Relaxed crystal structures

Fe3ZnC (Pm-3m), relaxed in OFR2:
{"group": "Pm-3m", "cell": {"a": 3.734}, "sites": [["Zn", "1a", 0, 0, 0], ["C", "1b", 0.5, 0.5, 0.5], ["Fe", "3c", 0, 0.5, 0.5]]}
